Relaxed structures from a DFT study of SiF4 adsorbed on bare MgO(100)

They can include metastable forms and reference structures, such as a clean host or a free molecule. Learned potentials proposed many of the starting structures, and made any amorphous part.

A slab (4 F, 48 Mg, 48 O and 1 Si atoms), relaxed in r2SCAN+rVV10 with the first 32 atoms held:
101
Lattice="11.8655 0 0 0 11.8655 0 0 0 21" pbc="T T F"
O 1.464 1.476 5
O 4.431 1.476 5
O 7.397 1.476 5
O 10.364 1.476 5
Mg 2.948 2.96 5.04
Mg 5.915 2.96 5.04
Mg 8.881 2.96 5.04
Mg 11.847 2.96 5.04
O 1.464 4.442 5
O 4.431 4.442 5
O 7.397 4.442 5
O 10.364 4.442 5
Mg 2.948 5.926 5.04
Mg 5.915 5.926 5.04
Mg 8.881 5.926 5.04
Mg 11.847 5.926 5.04
O 1.464 7.408 5
O 4.431 7.408 5
O 7.397 7.408 5
O 10.364 7.408 5
Mg 2.948 8.892 5.04
Mg 5.915 8.892 5.04
Mg 8.881 8.892 5.04
Mg 11.847 8.892 5.04
O 1.464 10.375 5
O 4.431 10.375 5
O 7.397 10.375 5
O 10.364 10.375 5
Mg 2.948 11.859 5.04
Mg 5.915 11.859 5.04
Mg 8.881 11.859 5.04
Mg 11.847 11.859 5.04
Mg 1.461 1.476 7.135
Mg 4.431 1.476 7.111
Mg 7.401 1.476 7.136
Mg 10.364 1.476 7.095
O 2.948 2.963 7.114
O 5.914 2.962 7.114
Mg 1.472 4.449 7.114
Mg 4.431 4.445 7.116
Mg 7.391 4.449 7.115
Mg 10.364 4.439 7.136
O 2.951 5.929 7.113
O 5.911 5.929 7.113
O 8.877 5.926 7.114
O 11.85 5.926 7.114
Mg 1.468 7.409 7.116
Mg 4.431 7.409 7.113
Mg 7.395 7.409 7.116
Mg 10.364 7.409 7.111
O 2.951 8.889 7.113
O 5.911 8.889 7.113
O 8.877 8.892 7.114
O 11.85 8.892 7.114
Mg 1.471 10.368 7.114
Mg 4.431 10.372 7.116
Mg 7.391 10.368 7.114
Mg 10.364 10.379 7.136
O 2.948 11.855 7.114
O 5.914 11.855 7.114
O 8.893 0.005 7.153
O 11.835 0.005 7.153
O 8.893 2.948 7.153
O 11.835 2.948 7.153
O 1.474 1.476 9.211
O 4.431 1.476 9.228
O 7.388 1.476 9.212
Mg 2.965 2.958 9.196
Mg 5.897 2.958 9.196
O 4.431 4.442 9.232
O 1.495 4.473 9.225
O 7.367 4.473 9.225
O 10.364 4.452 9.211
Mg 2.954 5.931 9.198
Mg 5.908 5.931 9.198
Mg 8.882 5.943 9.196
Mg 11.846 5.943 9.196
O 1.465 7.409 9.232
O 4.431 7.409 9.234
O 7.398 7.409 9.232
O 10.364 7.409 9.229
Mg 2.954 8.886 9.198
Mg 5.908 8.886 9.198
Mg 8.882 8.875 9.196
Mg 11.846 8.875 9.196
O 1.495 10.345 9.225
O 7.367 10.345 9.225
O 4.431 10.375 9.231
O 10.364 10.366 9.211
Mg 2.965 11.86 9.195
Mg 5.897 11.86 9.195
Mg 0.084 3.062 9.269
Mg 8.779 3.061 9.27
Mg 0.083 11.757 9.27
Mg 8.779 11.756 9.27
O 10.364 1.477 9.404
Si 10.364 1.477 11.046
F 9.213 0.325 11.37
F 11.517 0.324 11.364
F 9.211 2.629 11.364
F 11.515 2.627 11.371

The free adsorbate (4 F and 1 Si atoms), relaxed in r2SCAN+rVV10:
5
pbc="F F F"
Si 0 0 0
F 1.13 1.13 -0.001
F -1.13 -1.13 0.005
F -1.131 1.131 -0.003
F 1.13 -1.131 0
